Relaxed structures from a DFT study of interstitial Ta at the 30° Shockley partial in Si (Fd-3m)

They can include metastable forms and reference structures, such as a clean host or a free molecule. Learned potentials proposed many of the starting structures, and made any amorphous part.

The defect in the perfect supercell (Si576Ta, charge -1), relaxed in r2SCAN:
577
Lattice="20.0042 -18.8602 0 20.0042 18.8602 0 0 0 15.3993" pbc="T T T"
Si 20.008 -16.501 0.001
Si 22.229 -15.715 0
Si 15.56 -13.361 0
Si 22.231 -13.357 0
Si 17.782 -12.574 0
Si 24.454 -12.571 0.001
Si 11.114 -10.217 0
Si 17.782 -10.217 0
Si 24.448 -10.213 0.004
Si 13.336 -9.431 0
Si 20.005 -9.43 0
Si 26.668 -9.419 0.018
Si 13.336 -7.074 0
Si 20.006 -7.073 0
Si 26.675 -7.063 0.006
Si 8.891 -6.287 0
Si 15.559 -6.288 0
Si 22.228 -6.286 0
Si 28.898 -6.288 0.009
Si 8.891 -3.93 0
Si 15.559 -3.93 0
Si 22.227 -3.929 0
Si 28.888 -3.933 0.006
Si 35.573 -3.932 0.002
Si 4.445 -3.144 0.001
Si 11.114 -3.144 0
Si 17.782 -3.145 0
Si 24.45 -3.143 0
Si 31.106 -3.141 0.017
Si 4.445 -0.787 0
Si 11.114 -0.787 0
Si 17.781 -0.787 0
Si 24.449 -0.786 0
Si 31.115 -0.784 0.004
Si 37.79 -0.784 0
Si 0.003 0.003 0
Si 6.667 -0.002 0
Si 13.337 -0.001 0.001
Si 20.003 0.001 0
Si 26.672 -0.001 0
Si 33.34 -0.003 0.001
Si 6.668 2.354 0
Si 13.336 2.355 0
Si 20.002 2.358 -0.001
Si 26.671 2.357 -0.001
Si 33.34 2.355 0
Si 8.889 3.139 0.001
Si 15.559 3.139 0.001
Si 22.225 3.145 0
Si 28.894 3.144 0
Si 35.563 3.142 0
Si 8.898 5.494 0.003
Si 22.225 5.503 -0.001
Si 28.894 5.501 0
Si 24.448 6.288 0
Si 31.117 6.286 0
Si 11.094 8.616 0.029
Si 24.45 8.646 0
Si 20.008 9.431 0.001
Si 26.672 9.431 0.001
Si 13.357 11.816 0.03
Si 20.006 11.789 0
Si 26.672 11.788 0
Si 22.227 12.573 0.001
Si 22.227 14.931 0
Si 17.786 15.721 0.001
Si 13.383 9.399 0.083
Si 18.893 -15.717 1.925
Si 18.894 -13.36 1.925
Si 25.567 -13.356 1.925
Si 14.447 -12.574 1.925
Si 21.117 -12.573 1.925
Si 14.448 -10.217 1.924
Si 21.114 -10.216 1.926
Si 27.788 -10.211 1.933
Si 10.003 -9.431 1.925
Si 16.67 -9.431 1.924
Si 23.335 -9.429 1.927
Si 30.005 -9.419 1.925
Si 10.003 -7.073 1.925
Si 16.67 -7.074 1.924
Si 23.336 -7.071 1.928
Si 30.002 -7.069 1.931
Si 12.225 -6.288 1.925
Si 18.893 -6.288 1.924
Si 25.557 -6.285 1.927
Si 32.218 -6.287 1.925
Si 5.557 -3.929 1.925
Si 12.225 -3.93 1.925
Si 18.893 -3.931 1.925
Si 25.558 -3.927 1.928
Si 32.226 -3.933 1.933
Si 7.78 -3.144 1.925
Si 14.448 -3.145 1.925
Si 21.115 -3.143 1.925
Si 27.78 -3.139 1.927
Si 34.45 -3.149 1.923
Si 1.113 -0.785 1.925
Si 7.78 -0.787 1.925
Si 14.447 -0.788 1.925
Si 21.115 -0.785 1.925
Si 27.781 -0.783 1.927
Si 34.451 -0.791 1.925
Si 3.336 0.002 1.925
Si 10.002 -0.002 1.926
Si 16.67 -0.003 1.926
Si 23.337 0.001 1.925
Si 30.003 0.004 1.927
Si 36.674 -0.002 1.925
Si 3.337 2.359 1.925
Si 10.002 2.354 1.925
Si 16.669 2.354 1.925
Si 23.337 2.359 1.924
Si 30.004 2.36 1.926
Si 36.675 2.356 1.925
Si 5.559 3.145 1.925
Si 12.225 3.139 1.927
Si 18.89 3.145 1.924
Si 25.559 3.145 1.924
Si 32.228 3.143 1.925
Si 12.218 5.494 1.921
Si 18.888 5.504 1.921
Si 25.559 5.502 1.924
Si 32.229 5.5 1.925
Si 7.785 6.291 1.923
Si 14.444 6.267 1.92
Si 21.113 6.289 1.924
Si 27.783 6.288 1.925
Si 21.118 8.647 1.925
Si 27.784 8.645 1.925
Si 16.687 9.441 1.92
Si 23.34 9.431 1.927
Si 16.674 11.797 1.921
Si 23.339 11.789 1.926
Si 18.897 12.575 1.927
Si 25.561 12.574 1.926
Si 18.896 14.933 1.925
Si 21.117 15.718 1.926
Si 14.474 8.625 1.972
Si 20.005 -16.503 3.85
Si 22.228 -15.716 3.85
Si 15.559 -13.361 3.85
Si 22.229 -13.359 3.85
Si 17.782 -12.574 3.85
Si 24.451 -12.572 3.85
Si 11.114 -10.217 3.85
Si 17.78 -10.217 3.85
Si 13.336 -9.431 3.85
Si 13.336 -7.074 3.85
Si 8.893 -6.287 3.85
Si 15.559 -6.289 3.849
Si 8.892 -3.929 3.85
Si 15.559 -3.932 3.849
Si 35.562 -3.929 3.85
Si 17.782 -3.146 3.85
Si 17.782 -0.789 3.85
Si 37.786 -0.787 3.85
Si 0 0 3.85
Si 6.669 0.001 3.85
Si 20.003 0.001 3.85
Si 33.339 -0.002 3.849
Si 6.67 2.359 3.85
Si 20.002 2.359 3.849
Si 33.34 2.356 3.85
Si 8.892 3.145 3.849
Si 22.225 3.145 3.849
Si 35.562 3.142 3.85
Si 8.891 5.502 3.85
Si 22.225 5.503 3.849
Si 28.893 5.503 3.85
Si 11.113 6.291 3.846
Si 17.779 6.289 3.848
Si 24.448 6.289 3.849
Si 31.117 6.286 3.85
Si 11.103 8.649 3.848
Si 24.452 8.646 3.85
Si 13.328 11.797 3.848
Si 26.675 11.788 3.85
Si 15.555 12.574 3.846
Si 17.781 15.716 3.849
Si 24.446 -10.214 3.852
Si 20.001 -9.431 3.85
Si 26.668 -9.429 3.851
Si 20.002 -7.073 3.851
Si 26.67 -7.071 3.851
Si 22.223 -6.287 3.851
Si 28.893 -6.285 3.85
Si 22.225 -3.929 3.85
Si 28.892 -3.927 3.851
Si 4.447 -3.143 3.851
Si 11.115 -3.144 3.85
Si 24.447 -3.141 3.851
Si 31.115 -3.139 3.851
Si 4.447 -0.785 3.85
Si 11.115 -0.787 3.85
Si 24.448 -0.784 3.85
Si 31.114 -0.783 3.852
Si 13.338 -0.003 3.852
Si 26.67 0.004 3.851
Si 13.335 2.354 3.851
Si 26.67 2.361 3.851
Si 15.559 3.139 3.851
Si 28.892 3.147 3.85
Si 15.557 5.497 3.851
Si 17.784 8.647 3.851
Si 13.322 9.441 3.86
Si 20.007 9.432 3.851
Si 26.674 9.431 3.85
Si 20.007 11.79 3.851
Si 22.229 12.574 3.852
Si 22.229 14.932 3.85
Si 18.893 -15.718 5.775
Si 18.894 -13.36 5.775
Si 25.563 -13.357 5.775
Si 14.447 -12.575 5.775
Si 21.116 -12.573 5.775
Si 14.447 -10.217 5.775
Si 21.112 -10.216 5.775
Si 27.78 -10.212 5.775
Si 10.004 -9.431 5.775
Si 16.669 -9.432 5.775
Si 23.332 -9.429 5.774
Si 30.003 -9.429 5.774
Si 10.003 -7.073 5.775
Si 16.668 -7.074 5.775
Si 23.336 -7.071 5.775
Si 30.004 -7.071 5.774
Si 12.226 -6.288 5.775
Si 18.89 -6.289 5.775
Si 25.558 -6.286 5.774
Si 32.227 -6.283 5.774
Si 5.559 -3.929 5.775
Si 12.226 -3.931 5.775
Si 18.892 -3.932 5.774
Si 25.559 -3.928 5.774
Si 32.224 -3.926 5.775
Si 7.781 -3.143 5.775
Si 14.449 -3.147 5.775
Si 21.113 -3.143 5.775
Si 27.782 -3.141 5.774
Si 34.449 -3.145 5.775
Si 1.112 -0.786 5.775
Si 7.781 -0.785 5.775
Si 14.449 -0.791 5.775
Si 21.114 -0.785 5.774
Si 27.781 -0.783 5.774
Si 34.45 -0.788 5.775
Si 3.335 0.001 5.775
Si 10.004 0 5.775
Si 16.671 -0.004 5.775
Si 23.337 0.003 5.774
Si 30.003 0.006 5.775
Si 36.674 -0.002 5.775
Si 3.336 2.358 5.775
Si 10.003 2.358 5.775
Si 16.671 2.353 5.774
Si 23.336 2.36 5.774
Si 30.003 2.361 5.775
Si 36.674 2.356 5.775
Si 5.558 3.145 5.775
Si 12.225 3.145 5.775
Si 18.892 3.145 5.775
Si 25.559 3.147 5.775
Si 32.228 3.142 5.775
Si 12.22 5.505 5.775
Si 18.89 5.503 5.774
Si 25.559 5.504 5.775
Si 32.229 5.5 5.775
Si 7.78 6.29 5.775
Si 14.443 6.288 5.774
Si 21.114 6.288 5.774
Si 27.782 6.289 5.775
Si 14.443 8.648 5.776
Si 21.119 8.646 5.774
Si 27.785 8.646 5.775
Si 16.668 9.434 5.774
Si 23.342 9.431 5.775
Si 16.665 11.792 5.775
Si 23.343 11.789 5.775
Si 18.891 12.574 5.775
Si 25.564 12.574 5.775
Si 18.892 14.931 5.775
Si 21.116 15.717 5.775
Si 20.005 -16.503 7.7
Si 22.228 -15.716 7.7
Si 15.559 -13.361 7.7
Si 22.229 -13.359 7.7
Si 17.782 -12.574 7.7
Si 24.451 -12.572 7.7
Si 11.114 -10.217 7.7
Si 17.78 -10.217 7.7
Si 24.446 -10.214 7.697
Si 13.336 -9.431 7.7
Si 20.001 -9.431 7.7
Si 26.667 -9.429 7.698
Si 13.336 -7.074 7.7
Si 20.002 -7.073 7.699
Si 26.67 -7.071 7.698
Si 8.892 -6.287 7.7
Si 15.559 -6.289 7.7
Si 22.223 -6.287 7.698
Si 28.893 -6.285 7.699
Si 8.892 -3.929 7.7
Si 15.559 -3.932 7.7
Si 22.225 -3.929 7.699
Si 28.892 -3.927 7.698
Si 35.562 -3.929 7.7
Si 4.447 -3.143 7.699
Si 11.115 -3.144 7.699
Si 17.782 -3.146 7.7
Si 24.447 -3.141 7.698
Si 31.115 -3.139 7.698
Si 4.447 -0.785 7.7
Si 11.115 -0.787 7.699
Si 17.782 -0.789 7.699
Si 24.448 -0.784 7.699
Si 31.114 -0.783 7.697
Si 37.786 -0.787 7.7
Si 0 0 7.7
Si 6.669 0.001 7.7
Si 13.338 -0.002 7.698
Si 20.003 0.001 7.7
Si 26.67 0.004 7.698
Si 33.339 -0.002 7.7
Si 6.67 2.358 7.7
Si 13.336 2.354 7.698
Si 20.002 2.359 7.7
Si 26.67 2.361 7.699
Si 33.34 2.356 7.7
Si 8.892 3.145 7.7
Si 15.559 3.14 7.698
Si 22.225 3.145 7.7
Si 28.892 3.147 7.7
Si 35.562 3.142 7.7
Si 8.891 5.503 7.7
Si 15.557 5.497 7.697
Si 22.224 5.503 7.7
Si 28.893 5.503 7.7
Si 11.113 6.291 7.704
Si 17.779 6.289 7.701
Si 24.448 6.289 7.7
Si 31.117 6.286 7.7
Si 11.102 8.649 7.701
Si 17.785 8.648 7.697
Si 24.452 8.646 7.7
Si 13.321 9.441 7.691
Si 20.007 9.432 7.698
Si 26.674 9.431 7.699
Si 13.328 11.797 7.701
Si 20.007 11.79 7.698
Si 26.674 11.788 7.7
Si 15.555 12.574 7.704
Si 22.229 12.574 7.698
Si 22.229 14.931 7.699
Si 17.781 15.716 7.7
Si 18.893 -15.718 9.625
Si 18.894 -13.36 9.625
Si 25.567 -13.356 9.624
Si 14.448 -12.574 9.625
Si 21.116 -12.573 9.625
Si 14.448 -10.217 9.625
Si 21.114 -10.216 9.624
Si 27.787 -10.211 9.617
Si 10.003 -9.431 9.625
Si 16.67 -9.431 9.625
Si 23.334 -9.429 9.622
Si 30.004 -9.419 9.624
Si 10.003 -7.073 9.625
Si 16.671 -7.074 9.625
Si 23.336 -7.071 9.622
Si 30.002 -7.069 9.618
Si 12.225 -6.288 9.625
Si 18.893 -6.288 9.625
Si 25.556 -6.285 9.622
Si 32.219 -6.288 9.624
Si 5.557 -3.93 9.625
Si 12.225 -3.93 9.625
Si 18.893 -3.931 9.624
Si 25.558 -3.927 9.621
Si 32.226 -3.933 9.617
Si 7.78 -3.144 9.624
Si 14.448 -3.145 9.624
Si 21.115 -3.143 9.624
Si 27.78 -3.14 9.622
Si 34.45 -3.149 9.626
Si 1.113 -0.785 9.625
Si 7.78 -0.787 9.625
Si 14.448 -0.788 9.624
Si 21.115 -0.785 9.624
Si 27.781 -0.783 9.622
Si 34.451 -0.791 9.624
Si 3.336 0.001 9.625
Si 10.003 -0.002 9.624
Si 16.671 -0.002 9.623
Si 23.337 0.001 9.624
Si 30.003 0.004 9.622
Si 36.674 -0.002 9.625
Si 3.337 2.359 9.625
Si 10.003 2.354 9.624
Si 16.669 2.354 9.624
Si 23.337 2.359 9.625
Si 30.004 2.36 9.624
Si 36.674 2.356 9.624
Si 5.559 3.145 9.625
Si 12.225 3.139 9.622
Si 18.891 3.145 9.625
Si 25.559 3.144 9.625
Si 32.228 3.142 9.625
Si 12.218 5.495 9.629
Si 18.888 5.504 9.628
Si 25.559 5.502 9.625
Si 32.229 5.5 9.625
Si 7.785 6.291 9.626
Si 14.444 6.267 9.628
Si 21.113 6.289 9.625
Si 27.782 6.288 9.625
Si 14.475 8.625 9.579
Si 21.118 8.647 9.624
Si 27.784 8.645 9.625
Si 16.688 9.441 9.628
Si 23.34 9.431 9.623
Si 16.674 11.797 9.629
Si 23.339 11.789 9.624
Si 18.897 12.575 9.623
Si 25.561 12.573 9.624
Si 18.896 14.933 9.625
Si 21.117 15.718 9.624
Si 20.007 -16.501 11.549
Si 22.229 -15.715 11.55
Si 15.56 -13.36 11.55
Si 22.231 -13.357 11.549
Si 17.782 -12.574 11.55
Si 24.454 -12.572 11.549
Si 11.113 -10.217 11.55
Si 24.447 -10.213 11.545
Si 13.336 -9.431 11.55
Si 26.667 -9.419 11.532
Si 13.336 -7.074 11.55
Si 20.006 -7.073 11.55
Si 26.674 -7.064 11.543
Si 8.891 -6.287 11.55
Si 15.559 -6.288 11.55
Si 22.228 -6.286 11.55
Si 28.898 -6.289 11.539
Si 8.891 -3.93 11.55
Si 15.559 -3.93 11.55
Si 22.227 -3.929 11.549
Si 28.888 -3.934 11.543
Si 35.572 -3.933 11.547
Si 4.445 -3.144 11.549
Si 11.114 -3.144 11.549
Si 17.782 -3.144 11.549
Si 24.45 -3.143 11.549
Si 31.106 -3.141 11.532
Si 4.445 -0.788 11.55
Si 11.114 -0.787 11.549
Si 17.781 -0.787 11.549
Si 24.449 -0.786 11.549
Si 31.115 -0.783 11.546
Si 37.79 -0.784 11.549
Si 0.002 0.003 11.55
Si 6.667 -0.002 11.55
Si 13.337 -0.001 11.549
Si 20.003 0.001 11.549
Si 26.672 -0.001 11.55
Si 33.34 -0.003 11.549
Si 6.668 2.354 11.549
Si 13.336 2.355 11.549
Si 20.002 2.359 11.55
Si 26.671 2.357 11.55
Si 33.34 2.355 11.549
Si 8.889 3.139 11.549
Si 15.559 3.139 11.548
Si 22.225 3.145 11.55
Si 28.893 3.144 11.55
Si 35.563 3.142 11.55
Si 8.898 5.494 11.547
Si 22.225 5.502 11.55
Si 28.894 5.501 11.55
Si 24.448 6.288 11.549
Si 31.117 6.286 11.55
Si 11.096 8.616 11.518
Si 24.45 8.645 11.549
Si 13.381 9.397 11.466
Si 20.008 9.431 11.548
Si 26.672 9.431 11.549
Si 13.357 11.814 11.519
Si 20.006 11.789 11.549
Si 26.672 11.788 11.55
Si 22.227 12.573 11.549
Si 22.227 14.931 11.55
Si 17.786 15.72 11.549
Si 17.782 -10.217 11.55
Si 20.005 -9.43 11.55
Si 15.556 5.495 11.556
Si 11.117 6.279 11.557
Si 17.776 6.291 11.552
Si 17.786 8.649 11.556
Si 15.568 12.573 11.558
Si 18.895 -15.715 13.475
Si 18.896 -13.358 13.475
Si 25.562 -13.363 13.474
Si 14.447 -12.575 13.475
Si 21.119 -12.572 13.474
Si 14.448 -10.217 13.475
Si 21.119 -10.215 13.475
Si 27.728 -10.234 13.474
Si 29.911 -9.467 13.473
Si 10.002 -9.431 13.475
Si 16.67 -9.431 13.474
Si 23.341 -9.427 13.475
Si 10.002 -7.073 13.475
Si 16.671 -7.073 13.474
Si 23.344 -7.07 13.474
Si 29.972 -7.047 13.474
Si 12.225 -6.287 13.475
Si 18.893 -6.287 13.474
Si 25.567 -6.286 13.474
Si 32.233 -6.184 13.475
Si 5.557 -3.93 13.475
Si 12.225 -3.93 13.475
Si 18.893 -3.93 13.474
Si 25.561 -3.929 13.474
Si 32.228 -3.87 13.474
Si 7.779 -3.144 13.475
Si 14.448 -3.144 13.474
Si 21.116 -3.143 13.474
Si 27.785 -3.149 13.474
Si 34.472 -3.141 13.474
Si 1.113 -0.786 13.475
Si 7.78 -0.787 13.475
Si 14.447 -0.787 13.474
Si 21.115 -0.785 13.474
Si 27.783 -0.791 13.474
Si 34.456 -0.784 13.474
Si 3.334 -0.001 13.475
Si 10.002 -0.001 13.474
Si 16.671 -0.002 13.474
Si 23.337 0 13.474
Si 30.005 -0.002 13.474
Si 36.678 0.002 13.474
Si 3.335 2.357 13.475
Si 10.002 2.355 13.474
Si 16.669 2.354 13.474
Si 23.337 2.358 13.474
Si 30.005 2.356 13.474
Si 36.677 2.359 13.475
Si 5.557 3.14 13.474
Si 12.225 3.141 13.474
Si 18.89 3.145 13.474
Si 25.559 3.144 13.474
Si 32.228 3.141 13.474
Si 12.224 5.491 13.474
Si 18.89 5.502 13.474
Si 25.559 5.502 13.474
Si 32.229 5.499 13.474
Si 7.785 6.268 13.475
Si 14.438 6.281 13.474
Si 21.113 6.289 13.474
Si 27.782 6.287 13.474
Si 14.483 8.619 13.476
Si 21.118 8.647 13.474
Si 27.783 8.645 13.474
Si 16.673 9.442 13.474
Si 23.339 9.431 13.474
Ta 12.226 10.216 13.475
Si 16.679 11.792 13.474
Si 23.338 11.788 13.475
Si 18.895 12.575 13.474
Si 25.561 12.573 13.475
Si 18.895 14.932 13.474
Si 21.116 15.717 13.475
Si 15.556 5.495 15.391
Si 11.117 6.279 15.391
Si 17.776 6.291 15.396
Si 17.786 8.649 15.391
Si 15.569 12.574 15.392
